Relaxed structures from a DFT study of these cases:
- a layer of atomic O on the Al-terminated Al3Ta(110) surface; 10.0 O atoms/nm²
- subsurface interstitial O under the Al-terminated Al3Ta(110) surface
- inward diffusion of O at the Al-terminated Al3Ta(110) surface
- outward diffusion of O at the Al-terminated Al3Ta(110) surface
- the transition state for diffusion of O into the Al-terminated Al3Ta(110) surface

They can include metastable forms, forms that only their symmetry keeps from distorting, and reference structures, such as a clean host or a free molecule. Many lattices were held, and may come from another functional. Learned potentials proposed many of the starting structures, and made any amorphous part.

A slab (42 Al, 7 O and 12 Ta atoms), relaxed in rev-vdW-DF2 with the first 18 atoms held:
61
Lattice="8.5481 0 0 -4.2741 8.1571 0 0 0 24.4" pbc="T T F"
Al 2.137 1.359 5.5
Al 6.411 1.359 5.5
Al -2.137 4.079 5.5
Al 2.137 4.079 5.5
Al -2.137 6.798 5.5
Al 2.137 6.798 5.5
Ta 0 0 6.859
Al 4.274 0 6.859
Al 0 2.719 6.859
Ta 4.274 2.719 6.859
Ta 0 5.438 6.859
Al 4.274 5.438 6.859
Al 2.137 1.359 8.219
Al 6.411 1.359 8.219
Al -2.137 4.079 8.219
Al 2.137 4.079 8.219
Al -2.137 6.798 8.219
Al 2.137 6.798 8.219
Ta 4.289 0.001 9.619
Ta -0.027 2.708 9.634
Al 4.294 2.714 9.588
Al 0.017 5.438 9.586
Ta 4.264 5.443 9.588
Al -4.268 8.15 9.586
Al 2.128 1.348 10.941
Al -2.128 4.141 10.866
Al 2.12 4.078 10.938
Al 6.448 1.36 11.028
Al -2.135 6.8 10.954
Al 2.143 6.788 10.963
Ta 4.207 2.701 12.258
Ta -0.011 5.365 12.316
Al 4.318 5.383 12.297
Al -0.003 8.083 12.313
Ta 4.301 8.083 12.321
Al 0.014 2.663 12.363
O 6.238 2.326 12.863
Al 2.168 1.299 13.634
Al -2.054 4.042 13.686
Al 2.167 4.051 13.656
Al -2.131 6.729 13.679
Al 2.147 6.758 13.671
Al 6.532 1.204 14.322
Ta -0.073 8.044 14.93
Ta 4.375 5.322 15.023
Al 4.199 2.625 15.137
Al -4.041 8.087 15.146
Ta 0.269 2.688 15.151
Al 0.105 5.411 15.215
Al 6.56 3.726 16.393
Al 2.271 4.262 16.355
Al 2.265 6.836 16.401
Al -1.955 6.722 16.624
O 3.9 1.457 16.691
O 5.688 5.225 16.773
Al 2.099 1.187 16.888
O 1.408 2.799 16.987
Al 5.577 1.143 17.345
O 6.329 2.617 17.693
O 1.791 7.74 17.811
O -2.349 7.92 17.819

A slab (42 Al, 7 O and 12 Ta atoms), relaxed in rev-vdW-DF2 with the first 18 atoms held:
61
Lattice="8.5481 0 0 -4.2741 8.1571 0 0 0 24.4" pbc="T T F"
Al 2.137 1.359 5.5
Al 6.411 1.359 5.5
Al -2.137 4.079 5.5
Al 2.137 4.079 5.5
Al -2.137 6.798 5.5
Al 2.137 6.798 5.5
Ta 0 0 6.859
Al 4.274 0 6.859
Al 0 2.719 6.859
Ta 4.274 2.719 6.859
Ta 0 5.438 6.859
Al 4.274 5.438 6.859
Al 2.137 1.359 8.219
Al 6.411 1.359 8.219
Al -2.137 4.079 8.219
Al 2.137 4.079 8.219
Al -2.137 6.798 8.219
Al 2.137 6.798 8.219
Al 8.534 0.001 9.581
Ta -0.002 2.719 9.61
Al 4.298 2.717 9.589
Al -0.004 5.435 9.581
Ta 4.278 5.431 9.618
Ta 0 8.155 9.577
Al 2.145 1.375 10.928
Al -2.14 6.797 10.948
Al 2.139 6.791 10.94
Al 6.405 1.365 11.002
Al -2.131 4.075 10.978
Al 2.146 4.085 10.953
Al -0.011 8.131 12.231
Ta 0.004 0.021 12.298
Ta 4.273 2.721 12.338
Al 0.028 2.767 12.308
Al 4.283 5.447 12.328
Ta 0.012 5.454 12.307
Al 2.074 1.374 13.649
Al -2.08 4.173 13.716
Al 2.146 4.154 13.675
Al -2.182 6.843 13.688
Al 2.113 6.86 13.681
Al 6.722 1.398 13.809
O 5.107 1.857 14.375
Ta 4.172 -0.001 14.842
Ta 0.158 2.859 15.048
Ta 4.295 5.529 15.065
Al 0.025 0.094 15.188
Al 0.02 5.553 15.186
Al 4.048 2.963 15.275
Al 2.114 4.471 16.38
Al 2.116 7.053 16.413
Al -2.039 3.936 16.454
O 3.841 1.601 16.574
Al -2 6.919 16.569
Al 1.987 1.385 16.77
O 5.645 5.441 16.826
O 1.307 2.982 16.989
Al 5.381 1.292 17.497
O 6.137 2.783 17.683
O -2.377 8.141 17.744
O 1.627 7.887 17.882
